Relaxed structures from a DFT study of Au on Rh's site at the 1/2⟨110⟩ edge dislocation in Rh (Fm-3m)

They can include metastable forms and reference structures, such as a clean host or a free molecule. Learned potentials proposed many of the starting structures, and made any amorphous part.

The defect in the dipole's cell (AuRh743), relaxed in PBEsol with the first 502 atoms held:
744
Lattice="41.6992 0 0 0.0692 26.1953 2.3156 0 0 9.2623" pbc="T T T"
Rh 36.153 1.019 0.745
Rh 38.925 1.153 0.724
Rh 0.006 1.285 0.7
Rh 11.214 1.309 0.691
Rh 2.791 1.379 0.671
Rh 5.601 1.407 0.656
Rh 8.422 1.389 0.664
Rh 22.491 7.32 0.716
Rh 25.157 7.276 0.715
Rh 27.825 7.275 0.715
Rh 30.493 7.317 0.715
Rh 19.832 7.403 0.717
Rh 33.156 7.396 0.716
Rh 17.188 7.516 0.725
Rh 35.806 7.503 0.72
Rh 38.43 7.634 0.739
Rh 33.389 0.894 0.767
Rh 14.578 7.658 0.751
Rh 12.017 7.824 0.811
Rh 41.007 7.792 0.788
Rh 1.848 7.905 0.868
Rh 4.384 7.889 0.949
Rh 9.481 7.899 0.9
Rh 6.939 7.875 0.963
Rh 7.033 3.547 1.344
Rh 12.718 3.399 1.441
Rh 1.308 3.503 1.411
Rh 9.903 3.521 1.391
Rh 4.162 3.551 1.354
Rh 29.216 2.93 1.529
Rh 31.953 3.004 1.519
Rh 34.696 3.109 1.502
Rh 37.447 3.234 1.481
Rh 15.493 3.253 1.474
Rh 40.213 3.371 1.452
Rh 21.224 9.548 1.485
Rh 23.859 9.484 1.477
Rh 26.498 9.463 1.474
Rh 29.138 9.481 1.477
Rh 31.776 9.541 1.483
Rh 18.597 9.649 1.496
Rh 34.407 9.638 1.492
Rh 15.987 9.783 1.515
Rh 37.022 9.764 1.509
Rh 13.395 9.936 1.548
Rh 39.62 9.91 1.537
Rh 34.248 16.243 1.51
Rh 36.844 16.389 1.54
Rh 0.509 10.043 1.577
Rh 3.093 10.103 1.615
Rh 5.663 10.103 1.632
Rh 8.229 10.099 1.623
Rh 10.809 10.058 1.59
Rh 39.457 16.518 1.558
Rh 0.388 16.619 1.567
Rh 10.941 16.633 1.568
Rh 3.026 16.684 1.574
Rh 5.665 16.708 1.577
Rh 8.304 16.691 1.575
Rh 5.607 5.671 1.94
Rh 2.731 5.662 2.002
Rh 8.459 5.662 1.965
Rh 11.401 5.601 2.108
Rh 16.992 5.339 2.244
Rh 35.967 5.327 2.25
Rh 14.24 5.472 2.208
Rh 38.702 5.452 2.223
Rh 41.498 5.583 2.156
Rh 30.432 11.698 2.241
Rh 7.062 25.436 2.25
Rh 22.426 5.138 2.272
Rh 25.132 5.09 2.277
Rh 27.836 5.09 2.277
Rh 30.541 5.136 2.273
Rh 19.714 5.225 2.262
Rh 33.25 5.219 2.264
Rh 33.052 11.78 2.257
Rh 35.662 11.901 2.276
Rh 38.263 12.043 2.299
Rh 14.754 12.065 2.305
Rh 12.157 12.201 2.336
Rh 40.862 12.181 2.328
Rh 32.866 18.359 2.256
Rh 35.438 18.519 2.309
Rh 38.056 18.652 2.33
Rh 1.667 18.846 2.336
Rh 40.704 18.763 2.335
Rh 4.334 18.893 2.336
Rh 7.002 18.897 2.336
Rh 9.669 18.858 2.336
Rh 34.92 25 2.33
Rh 37.693 25.135 2.309
Rh 12.598 25.284 2.283
Rh 40.458 25.262 2.287
Rh 1.52 25.368 2.266
Rh 4.286 25.429 2.251
Rh 9.834 25.385 2.261
Rh 1.765 12.274 2.36
Rh 4.365 12.309 2.383
Rh 6.959 12.308 2.386
Rh 9.555 12.281 2.368
Rh 32.139 24.871 2.355
Rh 37.538 1.086 3.05
Rh 12.607 1.247 3.021
Rh 40.314 1.221 3.028
Rh 1.398 1.339 3
Rh 4.191 1.401 2.976
Rh 7.014 1.404 2.972
Rh 9.82 1.358 2.991
Rh 23.824 7.293 3.031
Rh 26.491 7.27 3.03
Rh 29.16 7.291 3.031
Rh 21.16 7.357 3.032
Rh 31.826 7.352 3.031
Rh 34.484 7.447 3.033
Rh 18.507 7.456 3.035
Rh 15.878 7.583 3.05
Rh 37.122 7.566 3.042
Rh 31.704 13.924 3.019
Rh 34.305 14.039 3.05
Rh 32.009 0.839 3.093
Rh 34.77 0.955 3.071
Rh 13.291 7.742 3.093
Rh 39.725 7.71 3.074
Rh 0.58 7.864 3.14
Rh 36.904 14.182 3.078
Rh 39.507 14.319 3.099
Rh 0.423 14.427 3.116
Rh 10.9 14.44 3.12
Rh 3.044 14.491 3.131
Rh 5.663 14.512 3.139
Rh 8.281 14.496 3.134
Rh 36.52 20.767 3.131
Rh 39.245 20.887 3.111
Rh 0.26 20.987 3.099
Rh 11.084 21.003 3.098
Rh 2.967 21.057 3.092
Rh 5.671 21.086 3.089
Rh 8.376 21.067 3.091
Rh 3.115 7.908 3.229
Rh 10.748 7.88 3.169
Rh 33.753 20.635 3.176
Rh 5.66 7.875 3.282
Rh 8.213 7.888 3.255
Rh 2.727 3.541 3.696
Rh 5.598 3.55 3.658
Rh 8.47 3.543 3.677
Rh 11.318 3.47 3.736
Rh 30.584 2.962 3.841
Rh 33.324 3.054 3.827
Rh 36.07 3.17 3.808
Rh 14.108 3.325 3.774
Rh 38.828 3.302 3.783
Rh 41.604 3.441 3.75
Rh 22.541 9.511 3.796
Rh 25.179 9.468 3.791
Rh 27.818 9.467 3.79
Rh 30.457 9.506 3.795
Rh 19.909 9.594 3.805
Rh 33.093 9.586 3.803
Rh 17.29 9.713 3.82
Rh 35.717 9.698 3.815
Rh 38.323 9.835 3.837
Rh 14.689 9.859 3.846
Rh 32.954 16.171 3.806
Rh 35.545 16.317 3.842
Rh 1.567 23.199 3.843
Rh 9.782 23.215 3.841
Rh 4.304 23.256 3.836
Rh 7.043 23.263 3.835
Rh 12.102 10.006 3.884
Rh 40.914 9.983 3.872
Rh 1.802 10.084 3.913
Rh 4.38 10.106 3.942
Rh 6.945 10.101 3.946
Rh 9.517 10.087 3.924
Rh 38.149 16.457 3.866
Rh 40.77 16.573 3.879
Rh 1.706 16.656 3.886
Rh 4.346 16.701 3.892
Rh 6.985 16.704 3.892
Rh 9.623 16.667 3.887
Rh 35.018 22.852 3.903
Rh 37.778 22.985 3.877
Rh 40.526 23.104 3.858
Rh 9.921 5.642 4.338
Rh 4.181 5.672 4.271
Rh 7.027 5.668 4.258
Rh 1.252 5.631 4.398
Rh 15.623 5.404 4.545
Rh 12.839 5.542 4.488
Rh 40.089 5.519 4.515
Rh 23.779 5.109 4.591
Rh 26.484 5.084 4.593
Rh 29.188 5.107 4.591
Rh 21.071 5.178 4.583
Rh 31.895 5.173 4.585
Rh 18.355 5.279 4.57
Rh 34.607 5.27 4.573
Rh 37.33 5.388 4.554
Rh 29.122 11.675 4.55
Rh 31.743 11.733 4.564
Rh 34.359 11.836 4.581
Rh 36.964 11.971 4.602
Rh 13.456 12.138 4.636
Rh 39.562 12.115 4.629
Rh 34.145 18.441 4.602
Rh 36.742 18.589 4.638
Rh 39.378 18.711 4.65
Rh 36.308 25.068 4.635
Rh 39.076 25.2 4.614
Rh 0.14 25.319 4.592
Rh 11.216 25.34 4.587
Rh 2.901 25.405 4.573
Rh 5.673 25.44 4.565
Rh 8.449 25.417 4.569
Rh 0.464 12.235 4.659
Rh 10.856 12.248 4.668
Rh 3.066 12.298 4.689
Rh 5.662 12.311 4.703
Rh 8.256 12.3 4.695
Rh 0.334 18.808 4.651
Rh 11.001 18.823 4.651
Rh 3 18.874 4.652
Rh 5.669 18.9 4.652
Rh 8.336 18.883 4.652
Rh 33.53 24.933 4.658
Rh 0.006 1.285 5.331
Rh 11.214 1.309 5.322
Rh 2.791 1.379 5.302
Rh 5.601 1.407 5.287
Rh 8.422 1.389 5.295
Rh 22.491 7.32 5.347
Rh 25.157 7.276 5.346
Rh 27.825 7.275 5.346
Rh 30.493 7.317 5.347
Rh 19.832 7.403 5.348
Rh 33.156 7.396 5.347
Rh 33.389 0.894 5.398
Rh 36.153 1.019 5.376
Rh 38.925 1.153 5.355
Rh 17.188 7.516 5.356
Rh 35.806 7.503 5.351
Rh 38.43 7.634 5.37
Rh 14.578 7.658 5.382
Rh 12.017 7.824 5.443
Rh 41.007 7.792 5.419
Rh 33.005 13.975 5.351
Rh 35.604 14.11 5.38
Rh 38.204 14.253 5.405
Rh 12.208 14.394 5.427
Rh 40.813 14.378 5.423
Rh 1.733 14.465 5.44
Rh 9.59 14.474 5.443
Rh 37.885 20.829 5.435
Rh 40.603 20.94 5.42
Rh 1.614 21.026 5.41
Rh 9.729 21.04 5.409
Rh 4.32 21.077 5.406
Rh 7.023 21.083 5.405
Rh 1.848 7.905 5.5
Rh 9.481 7.899 5.531
Rh 4.354 14.506 5.452
Rh 6.972 14.509 5.454
Rh 35.145 20.702 5.464
Rh 4.384 7.889 5.58
Rh 6.939 7.875 5.594
Rh 1.308 3.503 6.042
Rh 7.033 3.547 5.975
Rh 9.903 3.521 6.022
Rh 4.162 3.551 5.985
Rh 34.696 3.109 6.133
Rh 37.447 3.234 6.112
Rh 15.493 3.252 6.105
Rh 12.718 3.399 6.072
Rh 40.213 3.371 6.083
Rh 21.224 9.548 6.116
Rh 23.859 9.484 6.108
Rh 26.498 9.463 6.105
Rh 29.138 9.481 6.108
Rh 31.776 9.541 6.114
Rh 18.597 9.649 6.127
Rh 34.407 9.638 6.123
Rh 15.987 9.783 6.147
Rh 37.022 9.764 6.14
Rh 34.248 16.243 6.141
Rh 5.673 23.266 6.15
Rh 29.216 2.93 6.161
Rh 31.953 3.004 6.15
Rh 13.395 9.936 6.179
Rh 39.62 9.91 6.169
Rh 0.509 10.043 6.208
Rh 3.093 10.103 6.246
Rh 10.809 10.058 6.221
Rh 36.844 16.389 6.171
Rh 39.457 16.518 6.189
Rh 0.388 16.619 6.198
Rh 10.941 16.633 6.199
Rh 3.026 16.684 6.205
Rh 5.665 16.708 6.208
Rh 8.304 16.691 6.206
Rh 33.633 22.782 6.235
Rh 36.4 22.92 6.205
Rh 39.153 23.047 6.183
Rh 0.198 23.155 6.166
Rh 2.935 23.233 6.154
Rh 8.413 23.245 6.153
Rh 11.152 23.174 6.163
Rh 5.663 10.103 6.263
Rh 8.229 10.099 6.254
Rh 2.731 5.662 6.633
Rh 5.607 5.671 6.571
Rh 8.459 5.662 6.597
Rh 11.401 5.601 6.739
Rh 14.24 5.472 6.839
Rh 41.498 5.583 6.787
Rh 22.426 5.138 6.903
Rh 25.132 5.09 6.908
Rh 27.836 5.09 6.908
Rh 30.541 5.136 6.904
Rh 19.714 5.225 6.893
Rh 33.25 5.219 6.895
Rh 16.992 5.339 6.875
Rh 35.967 5.327 6.881
Rh 38.702 5.452 6.854
Rh 30.432 11.698 6.872
Rh 33.052 11.78 6.888
Rh 35.662 11.901 6.907
Rh 38.263 12.043 6.93
Rh 14.754 12.065 6.936
Rh 32.866 18.359 6.887
Rh 35.438 18.519 6.94
Rh 37.693 25.135 6.94
Rh 12.598 25.284 6.914
Rh 40.458 25.262 6.919
Rh 1.52 25.368 6.897
Rh 4.286 25.429 6.883
Rh 7.062 25.436 6.881
Rh 9.834 25.385 6.892
Rh 12.157 12.201 6.967
Rh 40.862 12.181 6.959
Rh 1.765 12.274 6.991
Rh 4.365 12.309 7.014
Rh 6.959 12.308 7.017
Rh 9.555 12.281 6.999
Rh 38.056 18.652 6.961
Rh 1.667 18.846 6.967
Rh 40.704 18.763 6.967
Rh 4.334 18.893 6.967
Rh 7.002 18.897 6.967
Rh 9.669 18.858 6.967
Rh 32.139 24.871 6.986
Rh 34.92 25 6.961
Rh 1.398 1.339 7.631
Rh 4.191 1.401 7.607
Rh 7.014 1.404 7.603
Rh 9.82 1.358 7.622
Rh 31.704 13.924 7.65
Rh 32.009 0.839 7.724
Rh 34.77 0.955 7.702
Rh 37.538 1.086 7.681
Rh 12.607 1.247 7.652
Rh 40.314 1.221 7.659
Rh 23.824 7.293 7.662
Rh 26.491 7.27 7.661
Rh 29.16 7.291 7.662
Rh 21.16 7.357 7.663
Rh 31.826 7.352 7.662
Rh 34.484 7.447 7.663
Rh 18.507 7.456 7.666
Rh 15.878 7.583 7.681
Rh 37.122 7.566 7.673
Rh 13.291 7.742 7.723
Rh 39.725 7.71 7.705
Rh 34.305 14.039 7.682
Rh 36.904 14.182 7.709
Rh 39.507 14.319 7.73
Rh 0.423 14.427 7.747
Rh 39.245 20.887 7.742
Rh 0.26 20.987 7.73
Rh 11.084 21.003 7.729
Rh 2.967 21.057 7.723
Rh 5.671 21.086 7.721
Rh 8.376 21.067 7.722
Rh 0.58 7.864 7.771
Rh 10.748 7.88 7.8
Rh 10.9 14.44 7.751
Rh 3.044 14.491 7.762
Rh 5.663 14.512 7.77
Rh 8.281 14.496 7.765
Rh 33.753 20.635 7.808
Rh 36.52 20.767 7.763
Rh 3.115 7.909 7.86
Rh 5.66 7.875 7.913
Rh 8.213 7.888 7.885
Rh 2.727 3.541 8.327
Rh 5.598 3.55 8.288
Rh 8.47 3.543 8.308
Rh 36.07 3.17 8.439
Rh 14.108 3.325 8.405
Rh 38.828 3.302 8.414
Rh 41.604 3.441 8.381
Rh 11.318 3.469 8.366
Rh 22.541 9.511 8.427
Rh 25.179 9.468 8.421
Rh 27.818 9.467 8.421
Rh 30.457 9.506 8.426
Rh 19.909 9.594 8.436
Rh 33.093 9.586 8.434
Rh 35.717 9.698 8.446
Rh 32.954 16.171 8.437
Rh 30.584 2.962 8.472
Rh 33.324 3.054 8.457
Rh 17.29 9.713 8.451
Rh 38.323 9.835 8.468
Rh 14.689 9.859 8.477
Rh 12.102 10.006 8.515
Rh 40.914 9.983 8.503
Rh 1.802 10.084 8.544
Rh 35.545 16.317 8.473
Rh 38.149 16.457 8.497
Rh 40.77 16.573 8.51
Rh 1.706 16.656 8.517
Rh 4.346 16.701 8.523
Rh 6.985 16.704 8.523
Rh 9.623 16.667 8.518
Rh 35.018 22.852 8.534
Rh 37.778 22.985 8.508
Rh 40.526 23.104 8.489
Rh 1.567 23.199 8.474
Rh 9.782 23.215 8.472
Rh 4.304 23.256 8.467
Rh 7.043 23.263 8.466
Rh 4.38 10.106 8.573
Rh 6.945 10.101 8.577
Rh 9.517 10.087 8.555
Rh 4.181 5.672 8.902
Rh 7.027 5.668 8.889
Rh 1.251 5.631 9.029
Rh 9.921 5.642 8.969
Rh 12.839 5.542 9.119
Rh 40.089 5.519 9.145
Rh 23.779 5.109 9.221
Rh 26.484 5.084 9.224
Rh 29.188 5.107 9.222
Rh 21.071 5.178 9.214
Rh 31.895 5.173 9.216
Rh 18.355 5.279 9.201
Rh 34.607 5.27 9.204
Rh 15.623 5.404 9.176
Rh 37.33 5.388 9.185
Rh 29.122 11.675 9.181
Rh 31.743 11.733 9.195
Rh 34.359 11.836 9.212
Rh 36.964 11.971 9.233
Rh 34.145 18.441 9.233
Rh 39.076 25.2 9.245
Rh 0.14 25.319 9.223
Rh 11.216 25.34 9.218
Rh 2.901 25.405 9.204
Rh 5.673 25.44 9.196
Rh 8.449 25.417 9.2
Rh 13.456 12.138 9.266
Rh 39.562 12.115 9.259
Rh 0.464 12.235 9.29
Rh 10.856 12.248 9.299
Rh 3.066 12.298 9.32
Rh 5.662 12.311 9.334
Rh 8.256 12.3 9.326
Rh 36.742 18.589 9.269
Rh 39.378 18.711 9.28
Rh 0.334 18.808 9.282
Rh 11.001 18.823 9.282
Rh 3 18.874 9.282
Rh 5.669 18.9 9.283
Rh 8.336 18.883 9.282
Rh 33.53 24.933 9.288
Rh 36.308 25.068 9.266
Rh 33.005 13.975 9.982
Rh 35.604 14.11 10.011
Rh 38.204 14.253 10.035
Rh 1.614 21.026 10.041
Rh 9.729 21.04 10.04
Rh 4.32 21.078 10.036
Rh 7.023 21.083 10.036
Rh 12.208 14.394 10.057
Rh 40.813 14.378 10.054
Rh 1.733 14.465 10.071
Rh 4.354 14.506 10.083
Rh 6.972 14.509 10.085
Rh 9.59 14.474 10.074
Rh 35.145 20.702 10.095
Rh 37.885 20.829 10.066
Rh 40.603 20.94 10.051
Rh 36.4 22.92 10.836
Rh 39.153 23.047 10.813
Rh 0.198 23.155 10.796
Rh 2.935 23.233 10.785
Rh 8.413 23.245 10.784
Rh 11.152 23.174 10.794
Rh 5.673 23.266 10.781
Rh 33.633 22.782 10.866
Rh 16.778 1.037 0.74
Rh 13.998 1.178 0.718
Rh 25.085 0.739 0.797
Rh 27.864 0.74 0.799
Rh 22.315 0.792 0.784
Rh 30.63 0.794 0.787
Rh 19.549 0.904 0.762
Rh 23.947 16.059 1.431
Rh 26.513 16.065 1.421
Rh 29.08 16.064 1.434
Rh 23.739 2.931 1.527
Rh 26.478 2.904 1.532
Rh 20.999 3.007 1.516
Rh 18.252 3.12 1.498
Rh 21.36 16.111 1.468
Rh 31.662 16.115 1.47
Rh 18.776 16.256 1.511
Rh 16.181 16.406 1.541
Rh 13.569 16.535 1.558
Rh 25.241 18.293 2.093
Rh 27.794 18.283 2.099
Rh 22.576 11.701 2.242
Rh 25.195 11.662 2.23
Rh 27.812 11.661 2.23
Rh 22.712 18.225 2.156
Rh 30.33 18.261 2.173
Rh 19.958 11.788 2.259
Rh 17.351 11.915 2.279
Rh 20.17 18.37 2.259
Rh 17.593 18.534 2.309
Rh 14.975 18.669 2.329
Rh 12.33 18.78 2.334
Rh 20.929 24.878 2.349
Rh 18.139 25.017 2.325
Rh 15.363 25.157 2.304
Rh 23.723 24.783 2.38
Rh 26.548 24.768 2.393
Rh 29.358 24.788 2.383
Rh 15.389 1.108 3.046
Rh 21.312 13.928 3.02
Rh 23.913 13.869 2.991
Rh 26.508 13.857 2.98
Rh 29.103 13.868 2.991
Rh 26.472 0.73 3.115
Rh 20.933 0.843 3.09
Rh 23.697 0.759 3.109
Rh 29.248 0.762 3.111
Rh 18.166 0.967 3.066
Rh 18.712 14.049 3.052
Rh 16.117 14.2 3.08
Rh 13.514 14.338 3.102
Rh 16.505 20.786 3.129
Rh 13.795 20.906 3.109
Rh 19.222 20.641 3.159
Au 22.166 20.54 3.305
Rh 30.872 20.531 3.305
Rh 25.175 20.5 3.424
Rh 27.973 20.5 3.415
Rh 25.228 16.066 3.739
Rh 27.793 16.063 3.739
Rh 25.108 2.911 3.846
Rh 27.848 2.913 3.847
Rh 22.369 2.964 3.837
Rh 19.627 3.06 3.823
Rh 16.873 3.186 3.803
Rh 22.655 16.082 3.765
Rh 30.369 16.079 3.766
Rh 20.066 16.172 3.806
Rh 17.48 16.332 3.843
Rh 14.878 16.474 3.866
Rh 12.256 16.588 3.879
Rh 20.78 22.749 3.946
Rh 32.241 22.714 3.937
Rh 18.023 22.871 3.9
Rh 15.267 23.008 3.875
Rh 12.521 23.124 3.855
Rh 26.56 22.63 4.024
Rh 29.415 22.63 3.994
Rh 23.733 22.658 4.012
Rh 23.968 18.28 4.439
Rh 26.518 18.29 4.404
Rh 29.063 18.262 4.447
Rh 26.504 11.657 4.544
Rh 31.596 18.294 4.533
Rh 21.266 11.738 4.566
Rh 23.886 11.677 4.551
Rh 18.653 11.847 4.584
Rh 16.052 11.989 4.607
Rh 21.425 18.261 4.555
Rh 18.885 18.456 4.603
Rh 16.288 18.605 4.639
Rh 13.655 18.728 4.648
Rh 16.747 25.09 4.632
Rh 13.979 25.224 4.609
Rh 22.326 24.814 4.678
Rh 25.14 24.775 4.71
Rh 27.961 24.774 4.708
Rh 30.751 24.823 4.686
Rh 19.53 24.948 4.655
Rh 13.998 1.178 5.349
Rh 22.613 13.892 5.32
Rh 25.211 13.86 5.298
Rh 27.804 13.859 5.298
Rh 30.403 13.888 5.319
Rh 25.085 0.737 5.429
Rh 27.864 0.74 5.431
Rh 22.315 0.79 5.417
Rh 30.631 0.794 5.419
Rh 19.55 0.901 5.394
Rh 16.779 1.037 5.371
Rh 20.011 13.98 5.353
Rh 17.415 14.126 5.382
Rh 14.817 14.272 5.407
Rh 15.15 20.848 5.433
Rh 12.436 20.958 5.418
Rh 32.34 20.574 5.54
Rh 17.887 20.719 5.465
Rh 20.668 20.572 5.571
Rh 23.723 20.501 5.739
Rh 26.55 20.497 5.748
Rh 29.41 20.505 5.692
Rh 21 3.007 6.146
Rh 18.253 3.12 6.128
Rh 21.361 16.115 6.104
Rh 23.943 16.069 6.064
Rh 26.511 16.064 6.052
Rh 29.08 16.064 6.065
Rh 31.662 16.115 6.101
Rh 18.774 16.253 6.142
Rh 23.738 2.931 6.158
Rh 26.477 2.904 6.162
Rh 16.181 16.406 6.172
Rh 13.569 16.535 6.189
Rh 19.413 22.797 6.233
Rh 16.645 22.94 6.202
Rh 13.893 23.068 6.18
Rh 22.233 22.639 6.264
Rh 25.127 22.629 6.336
Rh 27.986 22.623 6.331
Rh 30.838 22.657 6.278
Rh 25.24 18.286 6.728
Rh 27.793 18.28 6.732
Rh 22.699 18.27 6.802
Rh 30.33 18.26 6.805
Rh 22.575 11.703 6.874
Rh 25.194 11.663 6.861
Rh 27.813 11.661 6.861
Rh 19.958 11.788 6.891
Rh 17.351 11.916 6.91
Rh 20.161 18.361 6.892
Rh 17.591 18.533 6.94
Rh 15.363 25.157 6.936
Rh 14.974 18.669 6.96
Rh 12.329 18.779 6.965
Rh 23.722 24.782 7.009
Rh 26.552 24.769 7.029
Rh 29.359 24.788 7.015
Rh 20.934 24.874 6.977
Rh 18.139 25.017 6.959
Rh 23.913 13.872 7.621
Rh 26.508 13.856 7.611
Rh 29.103 13.868 7.622
Rh 26.475 0.731 7.747
Rh 20.932 0.844 7.72
Rh 23.699 0.759 7.739
Rh 29.248 0.76 7.742
Rh 18.165 0.967 7.697
Rh 15.39 1.107 7.676
Rh 21.312 13.932 7.65
Rh 18.712 14.05 7.684
Rh 16.117 14.2 7.711
Rh 13.514 14.338 7.733
Rh 13.794 20.906 7.74
Rh 19.267 20.648 7.799
Rh 16.51 20.785 7.759
Rh 30.878 20.531 7.934
Rh 22.202 20.534 7.961
Rh 27.973 20.497 8.046
Rh 25.133 20.503 8.051
Rh 16.874 3.184 8.433
Rh 22.655 16.083 8.397
Rh 25.229 16.065 8.37
Rh 27.794 16.062 8.37
Rh 30.369 16.079 8.397
Rh 20.069 16.178 8.439
Rh 25.108 2.91 8.477
Rh 27.847 2.911 8.477
Rh 22.369 2.964 8.47
Rh 19.627 3.06 8.454
Rh 17.48 16.333 8.474
Rh 14.878 16.474 8.497
Rh 12.256 16.588 8.51
Rh 18.026 22.871 8.533
Rh 15.268 23.007 8.506
Rh 12.521 23.125 8.486
Rh 23.672 22.625 8.622
Rh 29.416 22.628 8.623
Rh 20.816 22.715 8.556
Rh 32.241 22.714 8.569
Rh 26.556 22.625 8.655
Rh 26.518 18.291 9.033
Rh 23.967 18.272 9.071
Rh 29.063 18.261 9.078
Rh 21.266 11.738 9.198
Rh 23.886 11.677 9.182
Rh 26.504 11.656 9.174
Rh 18.652 11.847 9.215
Rh 16.052 11.989 9.238
Rh 21.432 18.297 9.164
Rh 31.596 18.294 9.164
Rh 18.885 18.454 9.236
Rh 13.979 25.223 9.24
Rh 16.288 18.605 9.269
Rh 13.654 18.727 9.279
Rh 22.325 24.82 9.309
Rh 25.132 24.769 9.335
Rh 27.958 24.771 9.339
Rh 30.751 24.822 9.317
Rh 19.535 24.943 9.282
Rh 16.75 25.087 9.262
Rh 22.613 13.89 9.95
Rh 25.211 13.861 9.93
Rh 27.804 13.858 9.93
Rh 30.403 13.889 9.95
Rh 20.011 13.98 9.983
Rh 17.415 14.127 10.014
Rh 14.817 14.272 10.038
Rh 12.436 20.958 10.049
Rh 20.64 20.571 10.132
Rh 17.879 20.72 10.085
Rh 15.148 20.848 10.062
Rh 32.339 20.574 10.172
Rh 23.728 20.51 10.321
Rh 29.41 20.504 10.321
Rh 26.549 20.501 10.366
Rh 16.645 22.94 10.833
Rh 13.893 23.068 10.81
Rh 22.229 22.681 10.874
Rh 30.837 22.657 10.909
Rh 19.423 22.796 10.864
Rh 25.117 22.627 10.965
Rh 27.987 22.622 10.962
